Relaxed structures from a DFT study of Sb on Ga's site in free-standing monolayer GaSe

They can include metastable forms and reference structures, such as a clean host or a free molecule. Learned potentials proposed many of the starting structures, and made any amorphous part.

A slab (Ga71SbSe72, charge -1, net moment 1 μB), relaxed in HSE06:
144
Lattice="22.6561 0 0 -11.328 19.6207 0 0 0 21" pbc="T T F"
Se 0.016 2.361 7.603
Se -9.326 18.487 7.711
Se 3.812 2.18 7.829
Se 7.587 2.184 7.85
Se 1.913 5.512 7.829
Se 5.69 5.474 7.847
Se 11.359 2.18 7.898
Se 15.132 2.169 7.936
Se 17.002 5.426 7.929
Se -1.902 5.456 7.888
Se 9.465 5.463 7.885
Se 13.233 5.45 7.914
Se -3.785 8.721 7.907
Se -0.003 8.74 7.876
Se 7.57 8.748 7.902
Se 11.337 8.737 7.919
Se 15.103 8.724 7.926
Se 3.792 8.754 7.873
Se -5.676 11.997 7.915
Se -1.892 11.994 7.901
Se 1.897 12.006 7.909
Se 5.677 12.022 7.92
Se 9.45 12.022 7.946
Se 13.198 12.017 7.943
Se -7.573 15.27 7.934
Se -3.773 15.255 7.893
Se 0.013 15.261 7.912
Se -5.623 18.525 7.866
Se -1.86 18.525 7.876
Se 1.915 18.523 7.917
Se 18.895 2.093 8.044
Se 3.803 15.274 7.96
Se 9.465 18.535 7.98
Se 7.6 15.317 8.097
Se 11.274 15.317 8.074
Se 5.724 18.535 8.064
Ga 0.19 0.185 8.714
Ga 1.89 3.295 8.907
Ga 7.579 0.005 9.016
Ga -1.827 3.242 9.024
Ga 5.69 3.282 8.985
Ga 9.459 3.274 9.027
Ga 0.002 6.547 9.007
Ga 3.8 6.565 9.003
Ga 7.568 6.554 9.027
Ga -1.89 9.812 9.047
Ga 1.892 9.816 9.036
Ga 5.673 9.834 9.049
Ga -5.661 16.356 9.046
Ga -1.886 16.352 9.045
Ga -7.541 19.606 8.993
Ga 0.018 19.614 9.047
Ga 13.242 3.265 9.068
Ga 17.009 3.252 9.117
Ga -3.772 6.538 9.064
Ga 11.344 6.549 9.056
Ga 15.119 6.535 9.072
Ga -5.663 9.818 9.068
Ga 9.451 9.836 9.075
Ga 13.219 9.83 9.08
Ga -7.558 13.094 9.084
Ga -3.78 13.084 9.056
Ga -0.001 13.081 9.057
Ga 3.783 13.089 9.086
Ga 7.558 13.086 9.124
Ga 11.323 13.104 9.14
Ga -9.441 16.422 9.105
Ga 1.898 16.352 9.085
Ga 3.787 19.616 9.113
Ga 5.661 16.358 9.194
Ga 9.457 16.462 9.333
Ga 7.655 19.569 9.315
Sb 10.869 19.617 11.211
Ga 1.904 3.255 11.368
Ga 5.682 3.272 11.437
Ga 7.552 0 11.469
Ga -1.846 3.228 11.486
Ga 9.447 3.272 11.483
Ga 13.231 3.266 11.524
Ga -3.769 6.528 11.519
Ga 0.001 6.529 11.463
Ga 3.783 6.532 11.457
Ga 7.559 6.542 11.483
Ga 11.338 6.545 11.511
Ga 15.118 6.535 11.529
Ga -5.66 9.813 11.523
Ga -1.891 9.8 11.503
Ga 1.881 9.794 11.492
Ga 5.648 9.793 11.504
Ga 9.446 9.823 11.532
Ga 13.219 9.826 11.536
Ga -7.558 13.096 11.538
Ga -3.784 13.081 11.513
Ga -0.014 13.07 11.512
Ga 3.758 13.062 11.544
Ga 1.866 16.342 11.543
Ga -5.67 16.361 11.502
Ga -1.903 16.35 11.501
Ga -7.604 19.583 11.459
Ga -0.021 19.612 11.502
Ga 17.009 3.243 11.568
Ga 7.512 13.031 11.569
Ga 11.316 13.112 11.591
Ga 5.62 16.335 11.648
Ga -9.445 16.455 11.574
Ga 3.723 19.601 11.561
Ga 9.348 16.463 11.837
Ga 7.619 19.475 11.808
Se 3.783 2.19 12.542
Se 0.083 2.174 12.602
Se 7.552 2.186 12.617
Se 11.32 2.18 12.648
Se -1.865 5.44 12.633
Se 1.898 5.419 12.573
Se 5.668 5.442 12.612
Se 9.44 5.449 12.642
Se 0 8.698 12.638
Se 3.762 8.687 12.64
Se -1.911 18.533 12.647
Se -5.659 18.555 12.61
Se 15.092 2.179 12.705
Se 18.926 2.192 12.697
Se 13.217 5.452 12.67
Se 17.002 5.451 12.689
Se -3.771 8.714 12.666
Se 7.547 8.708 12.651
Se 11.332 8.716 12.675
Se 15.11 8.72 12.675
Se 5.618 11.928 12.701
Se -5.661 11.991 12.675
Se -1.899 11.977 12.66
Se 1.86 11.959 12.665
Se 9.432 11.974 12.72
Se 13.223 11.994 12.705
Se -0.035 15.246 12.667
Se 3.705 15.217 12.731
Se -7.545 15.276 12.663
Se -3.784 15.262 12.656
Se 11.355 15.286 12.733
Se 1.817 18.522 12.694
Se -9.382 18.574 12.729
Se 7.461 15.136 12.767
Se 5.509 18.516 12.777
Se 8.935 18.237 13.397

A slab (Ga71SbSe72, charge -1, net moment 1 μB), relaxed in HSE06:
144
Lattice="22.6561 0 0 -11.328 19.6207 0 0 0 21" pbc="T T F"
Se -5.56 18.506 8.04
Se 5.528 18.484 8.046
Se 3.822 2.202 8.12
Se 7.58 2.184 8.127
Se 11.336 2.186 8.116
Se 15.099 2.174 8.139
Se 18.86 2.17 8.089
Se -1.882 5.44 8.122
Se 1.928 5.545 8.051
Se 5.683 5.474 8.126
Se 9.454 5.462 8.121
Se 13.224 5.457 8.121
Se 16.997 5.454 8.125
Se -3.774 8.715 8.12
Se -0.004 8.718 8.133
Se 3.791 8.746 8.118
Se 7.564 8.734 8.119
Se 11.336 8.732 8.122
Se 15.107 8.725 8.122
Se -5.659 11.982 8.12
Se -1.89 11.983 8.115
Se 1.874 11.981 8.118
Se 5.649 11.98 8.113
Se 9.438 12.004 8.134
Se 13.22 12.004 8.13
Se -3.77 15.249 8.134
Se -0.012 15.247 8.117
Se 3.745 15.24 8.138
Se 7.485 15.215 8.085
Se -7.528 15.254 8.103
Se 11.32 15.277 8.098
Se -1.869 18.527 8.115
Se 1.845 18.522 8.111
Se 0.087 2.192 8.252
Se -9.404 18.572 8.344
Se 9.334 18.498 8.373
Ga 3.947 0 9.263
Ga 11.319 0.008 9.275
Ga 18.647 0.017 9.262
Ga 20.8 3.21 9.28
Ga 5.683 3.284 9.272
Ga 9.456 3.279 9.273
Ga 13.218 3.276 9.275
Ga 17.012 3.268 9.272
Ga 1.947 3.393 9.264
Ga -3.749 6.528 9.274
Ga 0.016 6.515 9.267
Ga 15.116 6.544 9.274
Ga 3.782 6.568 9.27
Ga 7.565 6.555 9.274
Ga 11.339 6.55 9.273
Ga -5.654 9.805 9.274
Ga -1.892 9.805 9.275
Ga 1.887 9.803 9.274
Ga 5.671 9.815 9.275
Ga 9.447 9.822 9.275
Ga 13.224 9.823 9.275
Ga -7.537 13.094 9.272
Ga -3.773 13.068 9.275
Ga -0.01 13.07 9.274
Ga 3.76 13.057 9.276
Ga 7.523 13.069 9.273
Ga 11.332 13.118 9.272
Ga 9.372 16.239 9.281
Ga -9.419 16.333 9.28
Ga 1.861 16.347 9.274
Ga 5.637 16.345 9.268
Ga -5.659 16.37 9.265
Ga -1.887 16.35 9.273
Ga -3.751 19.613 9.268
Ga 3.723 19.601 9.271
Sb 1.075 0.541 10.503
Ga 9.92 19.616 10.501
Ga 3.949 0 11.734
Ga 11.319 0.008 11.727
Ga 18.648 0.016 11.743
Ga 20.799 3.21 11.721
Ga 5.684 3.284 11.727
Ga 9.456 3.279 11.728
Ga 13.218 3.276 11.728
Ga 17.012 3.267 11.732
Ga 1.949 3.395 11.734
Ga -3.749 6.527 11.73
Ga 0.016 6.516 11.735
Ga 15.116 6.544 11.729
Ga 3.783 6.569 11.731
Ga 7.565 6.555 11.728
Ga 11.339 6.551 11.73
Ga -5.654 9.805 11.729
Ga -1.892 9.805 11.729
Ga 1.887 9.803 11.729
Ga 5.671 9.815 11.728
Ga 9.447 9.822 11.729
Ga 13.224 9.823 11.729
Ga -7.537 13.093 11.73
Ga -3.773 13.068 11.728
Ga -0.009 13.07 11.73
Ga 3.76 13.057 11.729
Ga 7.523 13.069 11.732
Ga 11.331 13.118 11.733
Ga 9.372 16.239 11.724
Ga -9.419 16.332 11.719
Ga -1.887 16.35 11.728
Ga 1.861 16.347 11.729
Ga 5.637 16.346 11.737
Ga -5.658 16.37 11.735
Ga -3.751 19.613 11.732
Ga 3.723 19.601 11.733
Se 9.335 18.498 12.632
Se 0.089 2.192 12.747
Se -9.404 18.573 12.654
Se 3.822 2.202 12.879
Se 7.58 2.184 12.873
Se 11.336 2.186 12.886
Se 15.099 2.174 12.865
Se 18.861 2.17 12.915
Se -1.881 5.439 12.881
Se 5.683 5.474 12.875
Se 9.453 5.461 12.881
Se 13.223 5.457 12.882
Se 16.997 5.454 12.879
Se -3.774 8.715 12.884
Se -0.004 8.717 12.87
Se 3.791 8.746 12.885
Se 7.564 8.734 12.884
Se 11.336 8.732 12.882
Se 15.107 8.725 12.882
Se -5.659 11.983 12.883
Se -1.89 11.983 12.888
Se 1.874 11.981 12.886
Se 5.649 11.979 12.892
Se 9.438 12.004 12.871
Se 13.22 12.004 12.874
Se -3.771 15.249 12.868
Se -0.012 15.247 12.886
Se 3.745 15.24 12.867
Se 7.486 15.215 12.921
Se -7.528 15.255 12.899
Se 11.321 15.277 12.906
Se -1.869 18.527 12.886
Se 1.845 18.522 12.892
Se 1.928 5.545 12.95
Se -5.56 18.506 12.96
Se 5.528 18.484 12.96

A slab (Ga71SbSe72, charge -2), relaxed in r2SCAN+rVV10:
144
Lattice="22.5035 0 0 -11.2517 19.4886 0 0 0 21" pbc="T T F"
Se -9.185 18.276 7.547
Se 9.332 18.352 7.812
Se -0.019 2.206 7.908
Se 7.494 2.165 7.924
Se 5.611 5.403 7.917
Se 9.381 5.4 7.925
Se -3.734 8.638 7.945
Se 7.493 8.647 7.915
Se 11.257 8.638 7.916
Se 15.019 8.63 7.941
Se 3.743 8.671 7.914
Se -5.61 11.882 7.907
Se -1.866 11.9 7.932
Se 1.878 11.914 7.939
Se 5.618 11.913 7.905
Se 9.369 11.89 7.892
Se 13.129 11.885 7.892
Se -7.467 15.105 7.866
Se -3.726 15.147 7.896
Se 0.019 15.164 7.935
Se 11.207 15.15 7.935
Se -5.592 18.409 7.888
Se -1.851 18.41 7.926
Se 3.684 2.183 7.995
Se 11.274 2.161 7.952
Se 15.053 2.161 7.993
Se 1.859 5.44 7.974
Se 13.148 5.393 7.954
Se 16.907 5.372 7.99
Se -0.007 8.651 7.963
Se 3.768 15.173 7.95
Se 7.511 15.161 7.994
Se 1.914 18.411 7.957
Se -1.857 5.346 8.127
Se 5.7 18.432 8.068
Se 18.841 2.148 8.188
Ga -11.068 19.321 8.707
Ga -9.355 16.26 8.948
Ga -5.616 16.241 9.03
Ga -7.565 19.445 9.014
Ga 5.596 3.238 9.092
Ga 9.371 3.235 9.087
Ga 13.158 3.23 9.123
Ga 3.742 6.506 9.103
Ga 7.483 6.475 9.074
Ga 11.257 6.477 9.086
Ga 15.03 6.467 9.118
Ga -5.606 9.728 9.088
Ga -1.87 9.737 9.113
Ga 1.875 9.74 9.1
Ga 5.615 9.749 9.068
Ga 9.372 9.734 9.063
Ga 13.132 9.729 9.069
Ga -3.746 12.988 9.068
Ga 0.004 12.995 9.09
Ga 3.76 12.999 9.091
Ga 7.5 12.971 9.082
Ga 11.246 12.973 9.055
Ga 15.009 12.967 9.051
Ga -1.869 16.242 9.076
Ga 1.894 16.245 9.109
Ga -3.748 19.484 9.076
Ga 0.023 19.479 9.101
Ga 15.035 0 9.161
Ga 16.913 3.23 9.216
Ga 1.795 3.267 9.232
Ga -3.745 6.49 9.163
Ga 0.021 6.505 9.199
Ga 5.639 16.24 9.158
Ga 9.378 16.307 9.166
Ga 7.652 19.434 9.282
Ga -1.75 3.172 9.383
Sb 0.219 0.497 11.164
Ga 13.08 16.284 11.388
Ga 5.575 3.241 11.519
Ga 9.36 3.235 11.518
Ga 3.71 6.513 11.53
Ga 7.476 6.474 11.505
Ga 11.25 6.482 11.516
Ga 9.37 9.736 11.494
Ga 13.126 9.74 11.501
Ga -5.631 9.771 11.519
Ga -1.874 9.754 11.546
Ga 1.876 9.75 11.534
Ga 5.611 9.751 11.498
Ga -3.76 13.003 11.499
Ga -0.006 13.002 11.52
Ga 3.753 12.998 11.525
Ga 7.482 12.967 11.504
Ga 11.234 12.981 11.48
Ga 14.98 13.006 11.479
Ga -5.635 16.248 11.46
Ga -1.889 16.246 11.508
Ga 1.877 16.242 11.543
Ga -7.593 19.451 11.452
Ga -3.778 19.486 11.506
Ga -0.005 19.477 11.532
Ga 13.146 3.232 11.555
Ga 16.921 3.226 11.64
Ga 0.053 6.499 11.631
Ga 15.02 6.478 11.551
Ga -3.765 6.552 11.582
Ga 5.63 16.236 11.587
Ga 9.344 16.372 11.629
Ga 3.756 19.477 11.586
Ga 1.64 2.955 11.664
Ga 7.682 19.38 11.742
Ga -1.714 3.244 11.872
Se 7.495 8.653 12.644
Se 13.119 11.907 12.645
Se 11.272 15.144 12.591
Se -7.542 15.192 12.58
Se -3.773 15.165 12.648
Se -9.479 18.397 12.597
Se -5.649 18.386 12.626
Se 3.743 2.095 12.651
Se 7.481 2.161 12.667
Se 11.239 2.16 12.682
Se 5.615 5.412 12.67
Se 9.368 5.408 12.666
Se 13.118 5.413 12.692
Se 1.937 5.458 12.715
Se -3.779 8.735 12.716
Se 0.003 8.719 12.721
Se 3.768 8.695 12.679
Se 11.248 8.655 12.656
Se 14.997 8.67 12.67
Se -5.651 11.946 12.657
Se -1.89 11.938 12.674
Se 1.87 11.928 12.675
Se 5.618 11.892 12.676
Se 9.375 11.889 12.656
Se 3.73 15.143 12.71
Se 7.492 15.08 12.673
Se -0.019 15.166 12.676
Se -1.898 18.406 12.67
Se 1.846 18.398 12.712
Se 5.593 18.393 12.733
Se 18.773 2.136 12.793
Se 14.991 2.159 12.752
Se 16.874 5.431 12.752
Se -1.921 5.559 12.762
Se 9.193 18.194 13.128
Se 0.003 2.765 13.453

A slab (Ga71SbSe72, charge -2), relaxed in HSE06:
144
Lattice="22.6561 0 0 -11.328 19.6207 0 0 0 21" pbc="T T F"
Se -9.255 18.402 7.546
Se 9.403 18.478 7.814
Se -0.02 2.226 7.914
Se 7.54 2.184 7.919
Se 11.349 2.178 7.94
Se 5.646 5.442 7.917
Se 9.442 5.439 7.916
Se 13.237 5.431 7.942
Se -3.759 8.7 7.937
Se 3.765 8.73 7.908
Se 7.543 8.706 7.904
Se 11.332 8.697 7.904
Se 15.121 8.69 7.929
Se -5.648 11.965 7.895
Se -1.88 11.983 7.922
Se 1.889 11.996 7.928
Se 5.654 11.994 7.893
Se 9.431 11.971 7.88
Se 13.218 11.966 7.88
Se -7.518 15.21 7.853
Se -3.754 15.254 7.886
Se 0.016 15.27 7.922
Se 3.792 15.278 7.938
Se 11.281 15.251 7.919
Se -5.637 18.538 7.881
Se -1.867 18.538 7.914
Se 1.925 18.539 7.943
Se 3.704 2.205 7.996
Se 15.156 2.178 7.983
Se 17.023 5.411 7.983
Se 1.871 5.469 7.986
Se -0.006 8.709 7.96
Se 7.56 15.265 7.976
Se -1.868 5.387 8.121
Se 5.739 18.558 8.053
Se 18.97 2.165 8.173
Ga -11.145 19.459 8.706
Ga -9.421 16.363 8.931
Ga 9.435 9.8 9.044
Ga 11.322 13.061 9.035
Ga 15.111 13.057 9.031
Ga -5.657 16.355 9.015
Ga -7.624 19.582 9.005
Ga 15.137 0 9.14
Ga 5.632 3.263 9.086
Ga 9.434 3.259 9.071
Ga 13.247 3.253 9.105
Ga 7.534 6.522 9.06
Ga 11.333 6.522 9.068
Ga 15.132 6.513 9.101
Ga 3.764 6.553 9.098
Ga -5.645 9.797 9.071
Ga -1.883 9.806 9.098
Ga 1.886 9.809 9.087
Ga 5.652 9.816 9.051
Ga 13.222 9.795 9.051
Ga -3.773 13.079 9.051
Ga 0.003 13.087 9.072
Ga 3.783 13.09 9.072
Ga 7.548 13.063 9.06
Ga -1.883 16.356 9.058
Ga 1.904 16.358 9.089
Ga 5.677 16.353 9.138
Ga -3.777 19.618 9.061
Ga 0.021 19.613 9.082
Ga 1.803 3.276 9.238
Ga 17.031 3.253 9.199
Ga -3.768 6.537 9.15
Ga 0.02 6.549 9.194
Ga 9.439 16.41 9.15
Ga 7.699 19.57 9.267
Ga -1.769 3.199 9.373
Sb 0.272 0.511 11.165
Ga 13.169 16.386 11.395
Ga 5.616 3.266 11.537
Ga 9.424 3.259 11.528
Ga 7.53 6.522 11.516
Ga 11.327 6.528 11.523
Ga 3.74 6.571 11.549
Ga -5.669 9.839 11.526
Ga 1.888 9.823 11.546
Ga 5.651 9.822 11.505
Ga 9.434 9.804 11.5
Ga 13.215 9.807 11.507
Ga -3.787 13.096 11.507
Ga -0.007 13.095 11.527
Ga 3.777 13.09 11.531
Ga 7.53 13.057 11.508
Ga 11.311 13.071 11.485
Ga 15.084 13.095 11.484
Ga -5.677 16.366 11.47
Ga -1.903 16.36 11.515
Ga 1.887 16.355 11.547
Ga -7.66 19.596 11.464
Ga -3.805 19.618 11.516
Ga -0.006 19.612 11.537
Ga 17.04 3.249 11.649
Ga 13.236 3.255 11.562
Ga 15.122 6.524 11.559
Ga -3.788 6.6 11.594
Ga -1.888 9.828 11.556
Ga 5.668 16.349 11.591
Ga 9.401 16.475 11.638
Ga 3.782 19.608 11.59
Ga 1.672 3.034 11.7
Ga 0.049 6.552 11.651
Ga 7.736 19.514 11.75
Ga -1.725 3.27 11.884
Se 7.547 8.716 12.646
Se 13.209 11.989 12.642
Se 11.347 15.245 12.593
Se -7.592 15.292 12.582
Se -3.8 15.273 12.648
Se -9.54 18.512 12.594
Se -5.689 18.518 12.627
Se 3.771 2.116 12.667
Se 7.537 2.176 12.671
Se 11.317 2.176 12.683
Se 15.094 2.174 12.749
Se 9.434 5.447 12.668
Se 1.955 5.526 12.74
Se 5.657 5.454 12.677
Se 13.208 5.451 12.692
Se 11.325 8.716 12.656
Se 15.099 8.731 12.67
Se -3.806 8.799 12.719
Se 0.001 8.79 12.728
Se 3.796 8.767 12.687
Se -5.689 12.028 12.657
Se -1.905 12.027 12.677
Se 1.881 12.016 12.677
Se 5.655 11.977 12.674
Se 9.438 11.972 12.652
Se 3.753 15.249 12.706
Se 7.536 15.179 12.676
Se -0.021 15.273 12.676
Se -1.909 18.533 12.67
Se 1.858 18.525 12.71
Se 5.628 18.519 12.731
Se 18.902 2.152 12.799
Se 16.988 5.47 12.752
Se -1.936 5.601 12.771
Se 9.241 18.307 13.128
Se 0.014 2.821 13.454

A slab (Ga71SbSe72, charge +2), relaxed in HSE06:
144
Lattice="22.6561 0 0 -11.328 19.6207 0 0 0 21" pbc="T T F"
Se 3.805 2.197 8.093
Se 7.566 2.183 8.128
Se 11.328 2.181 8.131
Se 15.09 2.183 8.128
Se 18.851 2.197 8.093
Se 0 2.283 8.093
Se -1.897 5.469 8.123
Se 1.897 5.468 8.124
Se 5.674 5.461 8.127
Se 9.444 5.453 8.131
Se 13.212 5.453 8.131
Se 16.982 5.461 8.127
Se -3.779 8.726 8.132
Se 0 8.725 8.13
Se 3.779 8.726 8.132
Se 7.553 8.72 8.132
Se 11.328 8.717 8.13
Se 15.103 8.72 8.131
Se -5.661 11.986 8.132
Se -1.887 11.991 8.134
Se 1.887 11.991 8.134
Se 5.661 11.986 8.132
Se 9.436 11.978 8.128
Se 13.22 11.978 8.128
Se -7.54 15.245 8.12
Se 7.54 15.245 8.12
Se 11.328 15.228 8.09
Se -3.772 15.258 8.13
Se 0 15.26 8.133
Se 3.772 15.258 8.13
Se -9.35 18.48 8.098
Se -5.643 18.528 8.12
Se -1.882 18.53 8.132
Se 1.882 18.53 8.132
Se 5.643 18.528 8.119
Se 9.351 18.48 8.098
Ga 0 0.001 8.726
Ga 3.854 0.046 9.256
Ga 7.579 0.009 9.286
Ga 11.328 0.007 9.292
Ga 15.077 0.009 9.285
Ga 18.802 0.045 9.255
Ga 1.965 3.311 9.257
Ga 5.705 3.294 9.279
Ga 9.454 3.281 9.29
Ga 13.202 3.281 9.29
Ga 16.951 3.294 9.278
Ga 20.692 3.311 9.256
Ga 7.568 6.547 9.29
Ga 11.328 6.541 9.291
Ga 15.088 6.547 9.29
Ga 0 6.559 9.281
Ga 3.799 6.56 9.286
Ga 18.857 6.56 9.285
Ga -1.89 9.815 9.29
Ga 1.89 9.815 9.29
Ga 5.67 9.807 9.292
Ga 9.442 9.794 9.29
Ga 13.214 9.794 9.29
Ga 16.986 9.808 9.291
Ga 11.328 13.035 9.277
Ga -3.773 13.075 9.29
Ga 0 13.081 9.292
Ga 3.773 13.075 9.29
Ga 7.547 13.053 9.285
Ga 15.11 13.053 9.285
Ga -5.648 16.341 9.28
Ga 5.648 16.341 9.279
Ga 9.443 16.262 9.254
Ga 13.214 16.262 9.254
Ga -1.882 16.35 9.29
Ga 1.882 16.35 9.29
Sb 0 0.001 11.616
Ga 7.58 0.012 11.745
Ga 11.328 0.008 11.75
Ga 15.076 0.012 11.745
Ga 3.881 0.056 11.709
Ga 18.776 0.056 11.708
Ga 1.986 3.329 11.71
Ga 5.707 3.295 11.741
Ga 9.454 3.281 11.748
Ga 13.202 3.281 11.748
Ga 16.949 3.295 11.74
Ga 20.67 3.33 11.709
Ga 7.568 6.547 11.748
Ga 11.328 6.541 11.75
Ga 15.088 6.547 11.748
Ga 0 6.559 11.735
Ga 3.802 6.559 11.745
Ga 18.854 6.559 11.745
Ga -1.89 9.814 11.747
Ga 1.89 9.814 11.748
Ga 5.67 9.807 11.75
Ga 9.442 9.794 11.748
Ga 13.214 9.794 11.748
Ga 16.986 9.807 11.75
Ga 11.328 13.032 11.74
Ga -3.773 13.076 11.747
Ga 0 13.08 11.749
Ga 3.774 13.076 11.747
Ga 7.549 13.051 11.744
Ga 15.108 13.051 11.744
Ga 9.437 16.233 11.707
Ga 13.219 16.233 11.707
Ga -5.648 16.342 11.734
Ga 5.649 16.342 11.734
Ga -1.883 16.351 11.747
Ga 1.883 16.351 11.747
Se 0 2.221 12.871
Se 3.794 2.19 12.905
Se 7.56 2.184 12.905
Se 11.328 2.182 12.91
Se 15.097 2.184 12.905
Se 18.862 2.19 12.904
Se -1.888 5.45 12.896
Se 1.888 5.45 12.896
Se 5.672 5.455 12.906
Se 9.443 5.452 12.91
Se 13.214 5.452 12.91
Se 16.985 5.455 12.906
Se -3.776 8.721 12.908
Se 0 8.716 12.904
Se 3.776 8.721 12.908
Se 7.553 8.72 12.91
Se 11.328 8.718 12.91
Se 15.103 8.72 12.909
Se -5.664 11.99 12.907
Se -1.888 11.99 12.906
Se 1.889 11.99 12.906
Se 5.664 11.99 12.907
Se 9.44 11.983 12.905
Se 13.217 11.983 12.905
Se 11.328 15.242 12.905
Se -7.551 15.261 12.898
Se -3.78 15.263 12.902
Se 0 15.261 12.906
Se 3.78 15.263 12.902
Se 7.551 15.261 12.898
Se -9.403 18.509 12.864
Se -5.663 18.529 12.899
Se -1.887 18.531 12.907
Se 1.887 18.531 12.907
Se 5.663 18.529 12.899
Se 9.403 18.509 12.864

A slab (Ga71SbSe72, charge +1, net moment 1 μB), relaxed in HSE06:
144
Lattice="22.6561 0 0 -11.328 19.6207 0 0 0 21" pbc="T T F"
Se 3.808 2.199 7.919
Se 0.004 2.293 7.887
Se 1.903 5.493 7.95
Se -9.34 18.478 7.886
Se 7.579 2.186 7.966
Se 11.345 2.181 7.997
Se 15.11 2.178 8.016
Se 16.991 5.442 8.015
Se -1.9 5.463 7.987
Se 5.683 5.47 7.965
Se 9.455 5.459 7.988
Se 13.223 5.451 8.007
Se -3.782 8.721 8.003
Se -0.002 8.732 7.986
Se 3.786 8.743 7.982
Se 7.562 8.734 7.996
Se 11.332 8.725 8.007
Se 15.103 8.719 8.012
Se -5.666 11.985 8.003
Se -1.888 11.991 7.998
Se 1.893 11.999 8.003
Se 5.67 12.007 8.008
Se 9.441 11.996 8.016
Se 13.209 11.993 8.015
Se -7.547 15.244 7.988
Se -3.767 15.253 7.986
Se 0.009 15.26 8.003
Se 3.788 15.267 8.025
Se -5.619 18.522 7.95
Se -1.864 18.528 7.982
Se 1.905 18.527 8.008
Se 18.867 2.146 8.052
Se 7.571 15.285 8.086
Se 11.292 15.265 8.052
Se 5.695 18.535 8.086
Se 9.445 18.534 8.059
Ga 0.124 0.071 8.812
Ga 3.836 0.02 9.057
Ga 7.585 0.008 9.122
Ga 1.936 3.312 9.057
Ga 5.698 3.29 9.103
Ga 9.458 3.28 9.139
Ga 20.744 3.294 9.125
Ga 0.004 6.555 9.125
Ga 3.8 6.565 9.121
Ga 7.57 6.551 9.139
Ga 1.892 9.816 9.144
Ga -5.65 16.346 9.125
Ga 13.225 16.318 9.124
Ga -1.881 16.351 9.145
Ga 11.341 0.002 9.151
Ga 15.095 0.008 9.184
Ga 13.22 3.274 9.164
Ga 16.974 3.276 9.185
Ga 11.335 6.544 9.157
Ga 15.101 6.541 9.167
Ga 18.868 6.55 9.16
Ga -1.891 9.814 9.151
Ga 5.673 9.821 9.15
Ga 9.446 9.811 9.164
Ga 13.215 9.807 9.167
Ga 16.989 9.808 9.163
Ga -3.775 13.076 9.152
Ga 0 13.08 9.156
Ga 3.778 13.082 9.169
Ga 7.554 13.069 9.184
Ga 11.324 13.062 9.184
Ga 15.106 13.065 9.16
Ga 5.653 16.344 9.217
Ga 1.89 16.351 9.17
Ga 18.892 0 9.266
Ga 9.446 16.36 9.266
Ga 3.854 0.045 11.509
Ga 1.967 3.316 11.509
Ga 7.571 0.011 11.579
Ga 11.317 0.002 11.608
Ga 15.053 0.004 11.638
Ga 5.7 3.291 11.562
Ga 9.452 3.279 11.596
Ga 13.212 3.276 11.622
Ga 16.97 3.271 11.642
Ga 20.707 3.303 11.581
Ga 0.004 6.547 11.58
Ga 7.566 6.545 11.595
Ga 11.332 6.542 11.614
Ga 15.1 6.541 11.625
Ga 18.865 6.547 11.617
Ga 3.795 6.552 11.579
Ga -1.893 9.809 11.608
Ga 1.885 9.805 11.601
Ga 5.66 9.799 11.607
Ga 9.443 9.804 11.622
Ga 13.215 9.806 11.625
Ga 16.988 9.808 11.62
Ga 7.53 13.034 11.637
Ga -3.78 13.077 11.608
Ga -0.009 13.075 11.612
Ga 3.762 13.067 11.627
Ga 11.318 13.06 11.641
Ga 15.102 13.065 11.617
Ga 1.869 16.346 11.627
Ga 13.213 16.282 11.58
Ga -5.657 16.35 11.581
Ga -1.894 16.351 11.601
Sb 11.226 19.564 11.55
Ga 5.622 16.326 11.67
Ga 9.37 16.33 11.737
Ga 7.5 19.569 11.738
Se 0.044 2.239 12.71
Se 3.791 2.189 12.701
Se 7.553 2.185 12.737
Se 1.897 5.442 12.721
Se 5.669 5.449 12.737
Se -9.37 18.54 12.709
Se -5.667 18.543 12.722
Se 11.321 2.181 12.763
Se 15.09 2.182 12.796
Se 18.885 2.186 12.793
Se -1.876 5.447 12.753
Se 9.44 5.45 12.759
Se 13.213 5.452 12.777
Se 16.992 5.453 12.785
Se -3.775 8.719 12.772
Se -0.001 8.707 12.753
Se 3.77 8.707 12.755
Se 7.549 8.713 12.763
Se 11.328 8.716 12.777
Se 15.104 8.72 12.779
Se -5.665 11.992 12.772
Se -1.897 11.985 12.766
Se 1.872 11.974 12.768
Se 5.64 11.959 12.785
Se 9.435 11.976 12.795
Se 13.218 11.989 12.785
Se 3.736 15.237 12.803
Se 7.497 15.192 12.82
Se -7.549 15.273 12.754
Se -3.789 15.266 12.753
Se -0.022 15.255 12.768
Se 11.336 15.261 12.793
Se -1.903 18.533 12.755
Se 1.85 18.526 12.786
Se 5.577 18.517 12.82
Se 9.159 18.367 13.114
